Relaxed structures: amorphous SiO2/HfO2 with an oxide layer of 50% P and 50% Sn

Each slab has the added oxide between SiO2 below and HfO2 above. Learned potentials melted, quenched and relaxed it. DFT then relaxed only its middle, for up to 12 steps.

A slab (Hf24O114P4Si24Sn4), relaxed in r2SCAN:
170
Lattice="10.5 0 0 0 10.5 0 0 0 30" pbc="T T F"
O 3.506 0.895 5.232
O 6.03 0.002 5.36
O 0.724 1.404 5.383
O 8.492 1.073 5.46
O 3.828 8.836 5.671
Si 4.524 10.298 5.896
Si 2.151 1.126 6.115
Si 9.848 1.529 6.24
O 1.508 7.546 6.233
Si 7.138 0.727 6.305
O 4.62 3.964 6.345
O 7.426 4.479 6.289
O 1.972 4.996 6.442
O 9.909 5.659 6.523
O 9.697 3.078 6.646
Si 2.565 8.672 6.716
O 1.912 10.171 6.837
O 6.497 2.115 6.876
Si 6.124 3.7 6.948
Si 0.924 6.165 6.907
O 2.488 2.455 7.011
Si 3.104 3.962 7.012
Si 8.919 4.444 6.995
O 4.598 0.019 7.534
O 7.571 10.186 7.489
O 9.974 0.565 7.553
O 3.237 8.404 8.19
Si 8.942 10.105 8.371
O 6.092 4.233 8.491
O 3.309 4.565 8.477
O 0.801 6.593 8.476
O 8.658 4.427 8.613
O 9.435 8.549 8.606
Si 4.135 9.627 8.819
Si 0.156 7.783 9.408
Si 7.345 4.088 9.484
O 3.335 0.126 9.804
O 8.731 0.332 9.766
O 5.316 9.08 9.76
O 1.311 8.749 9.917
Si 3.119 4.264 10.063
O 7.423 2.638 10.223
O 3.095 2.665 10.173
O 7.227 5.299 10.524
O 1.724 4.869 10.708
O 7.521 8.389 10.676
Si 2.761 1.227 10.794
Si 7.954 1.223 10.838
O 9.901 7.206 10.78
O 1.148 1.07 10.921
O 4.39 4.828 10.917
Si 6.224 9.268 11.086
O 6.675 0.335 11.328
Si 8.674 7.859 11.648
O 9.113 1.499 11.942
Si 7.709 5.191 12.047
O 9.042 4.295 12.143
Si 0.213 1.364 12.216
Sn 0.474 4.522 12.153
O 3.498 1.219 12.279
O 5.594 8.673 12.448
Si 4.803 4.9 12.489
O 8.105 6.658 12.572
O 8.985 9.105 12.635
O 0.789 2.743 12.844
O 6.398 4.612 12.826
O 4.43 6.355 13.046
O 3.942 3.718 13.207
O 0.477 0.161 13.254
Si 3.928 2.138 13.532
Si 5.139 7.694 13.686
O 0.484 7.987 13.664
O 0.832 5.554 13.77
Si 10.121 9.396 13.753
O 5.383 1.762 14.184
O 4.025 8.488 14.547
P 0.361 6.755 14.627
O 6.377 7.171 14.602
O 2.795 1.955 14.728
O 9.409 6.572 15.084
O 9.676 9.637 15.261
O 1.337 6.967 15.738
O 1.954 10.32 15.717
Hf 7.515 6.044 15.803
P 2.653 1.138 16.023
Sn 5.909 1.285 16.029
O 5.746 4.843 16.15
Hf 3.093 8.146 16.263
O 8.421 4.372 16.487
O 3.73 6.267 16.511
O 4.036 0.915 16.654
O 3.497 3.796 16.797
P 4.432 5.004 16.91
O 1.714 1.819 17.049
Hf 0.04 10.243 16.974
O 9.451 1.407 17.097
O 7.356 7.307 17.34
O 4.604 8.583 17.451
O 6.616 2.263 17.612
O 1.633 8.778 17.582
O 9.291 8.801 17.813
Hf 8.819 3.094 17.915
Sn 2.077 3.361 18.418
P 8.082 8.155 18.407
O 4.841 5.069 18.453
O 0.065 3.879 18.71
O 2.248 5.3 18.916
O 7.109 9.286 18.94
O 0.388 10.425 19.028
Sn 5.718 3.267 19.232
O 7.447 4.245 19.15
O 3.809 2.709 19.27
O 3.572 10.194 19.274
Hf 4.99 8.682 19.37
Hf 1.673 8.838 19.54
O 8.37 7.193 19.567
O 8.725 1.758 19.882
O 3.305 7.643 19.982
O 0.559 7.316 20.066
O 1.685 2.091 20.151
O 5.691 6.944 20.182
Hf 0.456 5.434 20.325
Hf 3.787 5.746 20.324
O 5.743 1.683 20.422
Hf 7.331 0.359 20.571
Hf 0.009 0.987 20.597
Hf 3.524 1.085 20.585
Hf 7.301 5.744 20.551
O 5.496 4.539 20.961
O 5.603 9.782 21.05
O 9.117 4.893 21.058
O 9.066 10.002 21.112
O 1.901 10.161 21.128
O 2.14 4.757 21.175
O 0.295 0.649 22.689
O 3.79 0.647 22.693
O 7.294 0.648 22.695
O 0.297 5.898 22.685
O 3.782 5.899 22.686
O 7.286 5.898 22.681
O 0.296 3.372 22.888
O 3.793 3.371 22.886
O 7.298 3.373 22.883
O 0.29 8.623 22.881
O 3.789 8.622 22.887
O 7.291 8.622 22.878
Hf 2.044 4.489 23.174
Hf 5.543 4.488 23.167
Hf 9.047 4.487 23.17
Hf 2.04 9.74 23.174
Hf 5.541 9.739 23.177
Hf 9.042 9.74 23.173
Hf 0.296 1.9 24.277
Hf 3.795 1.902 24.277
Hf 7.296 1.905 24.277
Hf 3.787 7.15 24.271
Hf 0.29 7.154 24.271
Hf 7.289 7.152 24.266
O 2.042 0.608 24.649
O 9.049 0.609 24.647
O 2.04 5.86 24.648
O 5.537 5.859 24.636
O 9.04 5.861 24.637
O 5.544 0.609 24.65
O 2.046 3.051 24.704
O 5.547 3.052 24.697
O 9.045 3.052 24.704
O 2.036 8.302 24.701
O 5.542 8.299 24.699
O 9.037 8.302 24.698

A slab (Hf24O114P4Si24Sn4), relaxed in r2SCAN:
170
Lattice="10.5 0 0 0 10.5 0 0 0 30" pbc="T T F"
O 4.682 3.587 5.307
O 3.889 1.062 5.391
O 7.399 4.626 5.419
O 5.248 6.187 5.385
O 4.439 8.883 5.481
O 2.062 2.992 5.744
O 0.279 1.008 5.824
Si 5.783 4.693 5.802
Si 3.622 2.554 6.03
O 9.86 3.636 5.995
O 8.658 9.953 6.08
O 9.553 6.292 6.153
Si 5.192 7.603 6.179
Si 4.602 10.347 6.188
Si 0.587 2.57 6.316
Si 8.778 4.847 6.319
O 6.201 0.14 6.356
O 6.732 8.081 6.456
O 0.325 8.695 6.591
Si 10.162 10.208 6.621
Si 7.301 9.563 6.859
Si 10.303 7.266 7.245
O 5.727 4.439 7.395
O 4.367 7.405 7.549
O 3.867 2.398 7.65
O 4.069 10.345 7.734
O 0.714 2.523 7.931
O 8.222 4.952 7.866
O 1.017 6.368 7.861
O 10.142 0.188 8.175
O 9.318 7.638 8.489
O 7.586 9.566 8.461
Si 6.739 4.906 8.552
Si 4.22 1.172 8.676
Si 10.347 1.604 8.943
O 5.783 1.75 8.991
Si 4.479 6.776 9.023
O 3.242 5.718 9.128
O 5.971 6.18 9.071
Si 1.617 5.857 9.286
O 8.934 2.156 9.482
Si 8.381 8.586 9.49
O 7.13 4.096 9.865
O 0.94 4.512 9.984
O 0.895 1.212 10.139
O 3.935 1.293 10.304
O 4.615 7.825 10.253
O 1.407 7.013 10.414
O 7.337 7.78 10.441
Si 5.372 2.266 10.497
Si 8.083 3.009 10.581
O 9.161 9.507 10.579
O 4.64 3.664 10.963
Si 5.931 7.556 11.241
O 6.821 2.211 11.303
O 9.268 3.727 11.465
Si 0.374 4.102 11.5
Si 0.986 1.17 11.748
O 5.793 5.979 11.7
Si 4.578 4.955 11.939
Si 1.772 6.576 11.934
O 3.186 5.784 11.959
O 1.153 2.774 12.133
Si 9.031 9.915 12.16
O 2.09 0.062 12.416
O 10.116 0.632 12.352
O 0.676 5.443 12.396
O 5.813 8.529 12.494
O 7.691 0.213 12.616
O 1.851 8 12.715
O 9.257 8.626 13.085
O 4.69 4.324 13.454
P 2.016 9.361 13.473
Si 7.409 0.687 14.155
O 3.341 9.274 14.247
O 7.361 2.383 14.338
O 5.132 6.629 14.386
Sn 5.681 8.687 14.442
O 0.897 9.563 14.443
O 5.941 0.16 14.522
P 5.023 5.18 14.718
O 8.625 0.16 15.058
O 6.482 4.663 15.062
Sn 9.387 8.786 15.095
P 7.262 3.356 15.532
O 9.964 6.94 15.547
O 7.385 8.184 15.511
O 0.878 4.24 15.669
O 4.05 4.836 15.793
O 8.605 3.935 15.896
Sn 1.312 2.327 16.016
O 2.484 0.642 16.339
O 4.914 8.643 16.293
O 2.331 7.257 16.445
Sn 2.955 9.107 16.521
O 6.516 2.741 16.678
O 10.172 1.555 16.82
Hf 9.544 5.543 16.774
O 10.452 9.475 16.836
Hf 2.328 5.325 16.893
O 2.697 3.026 17.206
Hf 6.482 7.862 17.487
P 10.166 0.228 17.67
O 8.221 6.588 17.846
O 0.469 5.209 18.125
O 5.466 6.433 18.201
O 3.33 9.782 18.347
O 8.844 0.115 18.375
Hf 3.115 1.388 18.39
O 0.859 0.455 18.668
O 2.909 5.269 18.695
O 4.987 1.247 18.774
Hf 6.326 2.75 18.76
O 6.399 9.189 18.893
O 7.95 4.197 19.201
O 5.128 3.916 19.554
O 2.239 2.673 19.76
O 7.531 1.804 20.037
Hf 1.343 4.532 20.027
Hf 4.541 5.837 19.963
Hf 8.164 6.258 19.971
O 8.625 8.128 20.109
O 4.238 7.803 20.232
Hf 4.592 9.644 20.195
Hf 8.003 9.969 20.25
O 10.45 2.884 20.38
Hf 1.036 1.167 20.612
O 2.885 0.323 20.763
Hf 8.606 3.244 20.805
O 9.757 5.339 20.85
O 6.456 5.906 20.91
O 9.754 0.355 20.985
O 2.744 5.474 21.029
O 6.249 10.427 21.061
O 1.088 4.184 22.608
O 4.587 4.183 22.607
O 8.082 4.185 22.61
O 1.098 9.434 22.604
O 4.599 9.433 22.608
O 8.094 9.435 22.605
O 1.091 1.463 22.798
O 4.592 1.462 22.805
O 8.091 1.466 22.801
O 1.092 6.712 22.802
O 4.594 6.713 22.804
O 8.093 6.713 22.803
Hf 2.841 0.349 23.088
Hf 6.342 0.349 23.091
Hf 9.841 0.35 23.083
Hf 2.842 5.599 23.088
Hf 6.341 5.598 23.092
Hf 9.841 5.599 23.09
Hf 1.088 2.934 24.191
Hf 4.588 2.937 24.193
Hf 8.088 2.935 24.195
Hf 1.095 8.187 24.19
Hf 4.596 8.186 24.194
Hf 8.095 8.186 24.191
O 2.836 1.791 24.613
O 6.34 1.788 24.619
O 9.84 1.788 24.615
O 2.837 4.234 24.565
O 6.332 4.231 24.568
O 9.834 4.231 24.564
O 2.844 7.043 24.613
O 6.346 7.039 24.619
O 9.845 7.04 24.618
O 2.846 9.485 24.565
O 6.347 9.482 24.567
O 9.844 9.482 24.557

A slab (Hf24O114P4Si24Sn4), relaxed in r2SCAN:
170
Lattice="10.5 0 0 0 10.5 0 0 0 30" pbc="T T F"
O 6.951 3.549 5.307
O 6.337 0.711 5.377
O 8.089 6.135 5.633
O 4.456 2.57 5.678
O 9.718 8.455 5.689
Si 6.037 2.273 5.818
O 1.895 8.942 5.841
O 7.079 8.586 5.859
O 0.237 0.528 5.984
Si 8.378 7.651 6.225
O 2.039 2.406 6.314
Si 7.242 4.876 6.279
Si 0.393 9.435 6.283
O 4.548 9.423 6.348
Si 6.135 9.835 6.298
O 3.613 6.975 6.368
O 5.799 5.492 6.673
Si 3.227 8.515 6.696
O 9.952 2.892 6.805
Si 0.662 1.818 6.89
Si 3.451 2.865 6.933
O 3.433 4.455 7.215
Si 4.321 5.8 7.239
O 6.229 2.314 7.416
O 8.01 4.345 7.624
O 8.595 7.397 7.812
O 6.647 10.227 7.796
O 0.296 9.447 7.896
Si 8.977 3.139 8.088
O 2.76 8.645 8.27
Si 6.831 1.205 8.417
O 3.767 2.085 8.35
O 0.946 1.65 8.501
O 8.358 1.677 8.519
O 4.397 6.359 8.735
Si 1.286 8.733 8.957
O 0.512 7.299 9.134
Si 9.362 7.507 9.205
O 9.852 3.452 9.432
O 5.884 1.239 9.726
Si 0.734 2.626 9.77
O 8.793 8.929 9.812
Si 4.374 1.887 9.889
O 1.822 3.824 9.891
O 8.831 6.459 10.32
Si 4.189 6.724 10.274
O 1.385 9.55 10.327
O 4.597 8.313 10.504
O 3.354 0.821 10.587
O 2.619 6.364 10.582
O 4.627 3.128 10.875
O 0.865 1.594 11.041
Si 1.888 4.977 11.046
Si 1.93 0.331 11.182
O 5.13 5.896 11.276
Si 8.227 9.082 11.299
O 0.36 5.26 11.487
O 8.313 4.335 11.585
Si 9.32 5.585 11.568
O 8.005 0.115 11.703
O 6.919 8.245 11.79
Si 5.311 8.673 11.925
O 9.554 8.749 12.219
O 2.631 4.402 12.323
Sn 4.602 4.4 12.435
O 5.503 10.265 12.374
O 6.933 2.141 12.612
O 2.044 10.304 12.722
Si 6.864 0.554 12.763
Si 7.605 3.587 12.814
O 9.219 6.479 13.046
O 4.322 7.942 12.994
O 0.968 7.603 13.234
P 9.987 7.811 13.342
O 6.402 4.451 13.367
O 9.029 3.4 13.715
Sn 2.662 8.726 13.733
O 4.043 4.677 14.342
O 7.275 0.197 14.37
O 9.563 8.507 14.685
O 4.05 9.766 14.778
O 4.907 1.668 14.868
P 9.158 3.269 15.239
P 4.017 0.561 15.532
O 2.156 7.932 15.484
O 10.287 2.332 15.653
O 7.798 2.789 15.701
O 2.593 1.045 15.758
O 9.455 4.678 15.811
Sn 8.337 9.798 15.765
Si 4.042 4.592 15.877
Hf 6.158 1.928 16.493
O 7.606 8.151 16.497
O 5.251 3.715 16.676
O 2.807 3.786 16.665
O 4.003 5.986 16.694
O 4.8 0.372 16.86
Hf 1.434 2.172 16.989
Hf 2.368 6.999 17.119
O 7.838 0.64 17.286
Sn 9.649 4.885 17.783
O 0.7 6.171 17.943
O 7.91 6.257 18.042
P 7.354 7.711 17.964
O 0.701 0.812 18.119
O 5.865 7.784 18.318
O 2.615 8.475 18.337
O 0.564 3.554 18.383
O 8.166 3.587 18.399
Hf 4.074 3.608 18.462
O 5.776 2.04 18.65
O 2.843 2.07 18.72
O 7.966 8.656 19.004
O 2.988 5.178 19.242
Hf 7.933 1.715 19.261
O 5.625 4.989 19.259
Hf 7.544 5.014 19.943
O 9.553 5.318 19.853
Hf 1.027 1.607 19.954
O 9.574 1.468 20.1
Hf 1.04 5.187 20.066
Hf 2.786 8.722 20.205
Hf 6.125 8.678 20.21
O 4.437 10.011 20.198
Hf 5.038 1.429 20.466
O 4.413 7.464 20.516
O 6.865 0.252 20.55
O 4.296 3.297 20.597
Hf 4.403 5.475 20.704
O 7.231 3.209 20.77
O 1.555 3.433 20.837
O 6.988 6.835 20.818
O 1.84 6.926 20.807
O 1.852 10.453 20.768
O 0.49 1.685 22.419
O 5.739 1.686 22.425
O 0.49 5.186 22.42
O 5.74 5.185 22.426
O 0.491 8.685 22.421
O 5.741 8.685 22.425
O 3.018 1.681 22.621
O 8.266 1.681 22.621
O 3.018 5.181 22.619
O 8.266 5.182 22.62
O 3.019 8.681 22.617
O 8.268 8.68 22.621
Hf 1.905 3.431 22.904
Hf 7.154 3.431 22.909
Hf 1.905 6.931 22.903
Hf 7.154 6.931 22.909
Hf 1.906 10.431 22.904
Hf 7.155 10.43 22.91
Hf 4.491 1.679 24.01
Hf 9.743 1.68 24.005
Hf 4.49 5.18 24.009
Hf 9.742 5.18 24.006
Hf 4.49 8.679 24.008
Hf 9.743 8.679 24.007
O 0.537 3.432 24.376
O 3.345 3.432 24.431
O 5.786 3.433 24.383
O 8.597 3.431 24.431
O 0.538 6.933 24.378
O 3.345 6.93 24.431
O 5.786 6.934 24.383
O 8.597 6.93 24.434
O 0.537 10.434 24.377
O 3.346 10.43 24.432
O 5.786 10.432 24.382
O 8.598 10.43 24.433

A slab (Hf24O114P4Si24Sn4), relaxed in r2SCAN:
170
Lattice="10.5 0 0 0 10.5 0 0 0 30" pbc="T T F"
O 7.549 8.555 5.279
O 10.416 8.448 5.416
O 9.002 6.321 5.46
O 5.518 10.246 5.623
O 6.22 2.295 5.81
Si 8.935 7.883 5.82
O 3.552 1.296 5.92
O 8.865 1.651 6.003
O 2.268 9.375 6.032
O 0.997 1.225 6.149
O 2.024 6.709 6.073
O 0.493 4.634 6.219
Si 5.123 1.172 6.301
O 8.237 4.099 6.27
Si 1.264 8.144 6.319
Si 6.49 9.203 6.358
Si 7.66 2.62 6.522
Si 9.44 5.14 6.488
Si 2.34 0.419 6.554
Si 1.809 5.321 6.939
Si 10.136 1.412 6.974
O 3.163 4.462 7.241
O 5.609 8.139 7.213
O 8.773 8.165 7.428
O 7.305 10.165 7.406
O 9.89 0.076 7.852
O 5.156 1.197 7.938
O 0.75 8.021 7.868
O 10.246 2.674 8.002
O 9.471 5.821 7.966
O 7.465 2.416 8.127
Si 8.641 9.618 8.13
O 2.434 0.303 8.164
O 1.423 5.681 8.492
O 5.323 3.706 8.639
Si 4.047 4.688 8.633
O 4.529 6.225 8.645
Si 0.167 6.698 8.665
Si 5.025 7.752 8.689
Si 6.013 2.256 8.835
O 3.753 8.69 9.106
Si 2.81 9.936 9.476
Si 10.229 2.538 9.651
O 8.374 9.436 9.696
O 6.135 8.032 9.84
O 3.367 4.444 10.044
O 1.146 3.139 10.077
O 1.39 9.485 10.096
O 10.252 7.058 10.154
O 10.149 1.019 10.274
O 6.145 1.762 10.349
O 9.031 3.441 10.315
O 3.478 0.347 10.673
Si 7.282 8.762 10.705
Si 2.265 3.822 10.992
Si 0.396 10.301 11.087
O 8.071 7.633 11.564
Si 9.707 7.552 11.603
O 6.731 10.004 11.617
Si 6.724 1.123 11.721
O 2.946 2.647 11.87
Si 8.717 3.296 11.915
O 1.723 4.987 11.949
O 10.108 9.116 11.854
Si 2.804 1.056 11.981
O 8.148 1.789 12.039
O 1.3 0.564 12.193
O 10.097 3.688 12.641
O 7.581 4.298 12.612
O 10.255 6.472 12.675
O 5.755 1.664 12.92
Si 0.478 5.03 12.998
O 3.57 0.683 13.387
P 4.674 1.591 14.031
P 7.548 4.677 14.158
O 4.213 2.978 14.374
O 6.43 5.672 14.378
O 1.107 4.804 14.485
O 8.923 5.15 14.543
O 8.767 1.266 14.597
O 7.261 3.329 14.934
O 5.256 0.774 15.182
P 8.352 2.24 15.597
Sn 2.792 4.155 15.58
O 9.966 7.048 15.95
O 4.179 5.443 16.073
O 9.439 3.131 16.226
O 2.314 2.42 16.3
Sn 5.831 6.445 16.3
Hf 10.04 5.063 16.365
O 6.405 8.442 16.392
O 0.913 9.06 16.404
Sn 4.906 9.826 16.502
O 3.708 8.286 16.59
O 7.515 1.67 16.765
O 1.533 5.147 16.895
P 10.261 8.204 16.881
O 7.529 5.643 16.969
O 8.965 8.924 17.224
O 3.405 0.131 17.517
Hf 2.328 8.824 18.001
Hf 2.398 1.799 18.177
O 0.375 7.626 18.24
O 3.694 3.617 18.332
O 5.936 10.408 18.254
O 9.623 5.053 18.364
O 5.83 6.895 18.448
Hf 7.304 8.721 18.436
O 1.163 0.12 18.647
Hf 7.34 1.567 18.749
O 1.155 3.313 18.774
O 6.565 3.496 18.812
Hf 2.306 5.029 18.809
O 2.899 6.961 18.775
Hf 7.517 5.375 19.013
O 9.082 2.095 19.386
O 8.277 7.327 19.422
O 8.302 10.243 19.375
O 3.551 8.995 19.799
O 3.717 1.651 19.854
Hf 10.24 0.138 20.043
Hf 4.881 3.511 20.013
Hf 10.167 3.599 20.081
Hf 10.084 6.867 20.098
Hf 4.557 7.042 20.056
Sn 4.806 10.48 20.139
O 3.677 5.156 20.344
O 6.045 8.765 20.443
O 6.16 1.599 20.507
O 0.968 5.352 20.452
O 6.092 5.351 20.548
O 8.83 5.121 20.598
O 0.425 8.736 20.568
O 0.711 1.775 20.692
O 4.899 0.004 22.208
O 10.15 0.003 22.2
O 4.894 3.507 22.21
O 10.147 3.511 22.2
O 4.896 7.004 22.209
O 10.147 7.003 22.2
O 2.177 0 22.399
O 7.424 0.002 22.401
O 2.174 3.499 22.402
O 7.421 3.503 22.405
O 2.174 6.999 22.404
O 7.423 7.002 22.405
Hf 1.064 1.748 22.684
Hf 6.311 1.751 22.694
Hf 1.061 5.249 22.687
Hf 6.309 5.253 22.695
Hf 1.064 8.748 22.684
Hf 6.312 8.753 22.693
Hf 8.9 0.001 23.785
Hf 3.645 3.498 23.794
Hf 8.899 3.502 23.787
Hf 3.646 6.998 23.794
Hf 8.9 7 23.788
Hf 3.647 10.498 23.791
O 2.5 1.747 24.215
O 4.942 1.752 24.165
O 7.755 1.751 24.215
O 10.194 1.754 24.154
O 2.499 5.247 24.217
O 4.94 5.253 24.168
O 7.752 5.252 24.218
O 10.193 5.255 24.161
O 2.5 8.75 24.215
O 4.942 8.751 24.165
O 7.754 8.753 24.216
O 10.194 8.751 24.156

A slab (Hf24O114P4Si24Sn4), relaxed in r2SCAN:
170
Lattice="10.5 0 0 0 10.5 0 0 0 30" pbc="T T F"
O 5.884 4.93 5.267
O 6.747 2.186 5.353
O 7.482 9.965 5.419
O 4.007 6.961 5.551
O 6.456 7.503 5.565
O 4.28 2.982 5.716
O 2.395 1.121 5.835
O 2.08 8.963 5.759
Si 5.82 3.424 5.922
O 1.711 3.65 5.919
O 1.597 6.34 5.888
Si 5.43 6.338 5.994
Si 7.099 0.85 6.219
Si 2.645 7.499 6.241
Si 7.484 8.54 6.231
O 9.919 5.189 6.338
O 8.898 7.745 6.277
Si 2.865 2.581 6.356
Si 1.023 4.974 6.53
Si 1.762 10.338 6.59
O 0.201 0.15 6.919
O 5.765 0.5 7.119
O 8.332 1.097 7.239
Si 9.241 6.435 7.168
O 6.34 3.605 7.463
O 5.428 6.012 7.609
O 2.886 7.628 7.845
O 7.07 8.876 7.779
O 7.943 5.783 7.859
Si 9.657 0.679 8.049
O 3.097 2.569 7.955
O 2.472 10.2 8.033
O 1.308 4.886 8.132
Si 6.574 5.019 8.246
O 10.321 6.966 8.289
Si 6.027 9.979 8.369
O 10.076 2.051 8.844
Si 3.154 8.936 8.767
O 4.735 9.194 8.897
Si 0.565 5.842 9.205
O 9.52 10.047 9.237
Si 3.096 2.562 9.539
O 6.649 0.345 9.564
O 6.578 4.737 9.824
O 9.807 5.166 9.974
O 1.649 2.958 10.136
O 3.581 1.129 10.158
O 4.024 3.701 10.218
O 2.471 8.751 10.189
Si 0.216 2.292 10.322
O 1.636 6.216 10.339
Si 9.763 10.189 10.858
O 0.352 0.871 11.038
Si 6.874 0.821 11.08
O 7.06 2.442 11.133
Si 6.795 4.049 11.277
O 9.917 3.119 11.445
O 8.3 0.09 11.52
Si 9.621 4.699 11.508
O 0.214 9.04 11.558
Si 3.884 0.85 11.746
Si 1.883 8.952 11.666
Si 3.978 3.839 11.85
O 5.485 0.476 11.914
O 8.076 4.796 11.974
Si 1.727 6.037 11.956
O 5.494 4.283 12.228
O 2.883 4.945 12.317
O 2.825 10.19 12.273
O 0.235 5.48 12.419
O 3.651 2.332 12.453
O 2.076 7.543 12.505
O 6.118 8.028 12.6
P 6.724 8.108 13.918
O 7.936 9.161 14.039
O 7.294 6.758 14.449
O 1.752 5.801 14.8
O 7.823 1.705 15.018
O 5.833 8.704 15.107
O 9.681 3.327 15.534
O 7.287 4.11 15.523
O 1.027 8.207 15.486
O 3.449 7.577 15.637
Sn 7.693 10.296 15.613
P 2.039 7.055 15.67
P 8.226 2.937 15.866
Sn 0.565 4.71 16.116
O 9.695 6.157 16.072
Sn 7.636 5.973 16.23
O 9.398 10.01 16.529
Sn 9.999 8.166 16.813
Hf 4.911 8.313 16.892
O 1.607 3.417 17.062
O 1.69 6.434 17.071
O 5.864 6.638 17.088
O 6.367 10.186 17.081
O 8.045 2.57 17.347
O 8.114 7.692 17.361
O 2.476 10.211 17.493
O 8.065 5.162 18.16
O 3.425 1.852 18.57
O 3.431 7.981 18.551
P 2.526 0.569 18.677
O 0.293 8.108 18.678
O 5.748 8.57 18.844
O 0.554 5.042 18.913
O 3.133 5.091 18.923
O 6.007 1.719 18.98
Hf 7.164 3.442 19.029
Hf 1.965 3.465 19.026
Hf 6.928 10.357 19.046
O 1.172 1.312 19.091
Hf 1.941 6.752 19.142
Hf 7.081 6.866 19.093
O 5.902 5.033 19.183
O 8.586 0.845 19.451
O 8.03 8.801 19.784
O 3.189 10.421 19.988
O 8.688 3.342 20.291
Hf 10.075 1.5 20.436
Hf 4.615 1.712 20.425
O 8.591 6.539 20.443
Hf 4.39 8.474 20.362
Hf 9.822 4.996 20.452
Hf 4.436 5.08 20.502
Hf 9.805 8.39 20.453
O 3.358 3.293 20.651
O 0.677 3.287 20.845
O 3.241 6.834 20.793
O 5.715 10.313 20.823
O 0.618 6.772 20.91
O 5.796 6.922 20.859
O 5.902 3.277 20.959
O 0.261 10.171 20.953
O 4.659 1.534 22.567
O 9.908 1.536 22.564
O 4.655 5.023 22.569
O 9.904 5.024 22.575
O 4.657 8.524 22.562
O 9.906 8.522 22.564
O 1.932 1.527 22.755
O 7.182 1.53 22.763
O 1.929 5.023 22.769
O 7.18 5.027 22.772
O 1.928 8.52 22.753
O 7.179 8.528 22.76
Hf 0.817 10.274 23.042
Hf 6.067 10.278 23.05
Hf 0.812 3.274 23.055
Hf 6.064 3.277 23.056
Hf 0.812 6.771 23.054
Hf 6.064 6.776 23.051
Hf 3.398 1.523 24.146
Hf 8.652 1.528 24.149
Hf 3.397 8.521 24.141
Hf 8.648 8.527 24.147
Hf 3.4 5.021 24.151
Hf 8.648 5.026 24.158
O 4.688 3.275 24.526
O 9.94 3.273 24.528
O 4.688 6.775 24.518
O 9.939 6.778 24.525
O 4.688 10.275 24.513
O 9.94 10.278 24.509
O 2.249 3.269 24.581
O 7.5 3.276 24.585
O 2.25 6.776 24.577
O 7.499 6.782 24.579
O 2.249 10.271 24.567
O 7.501 10.277 24.578
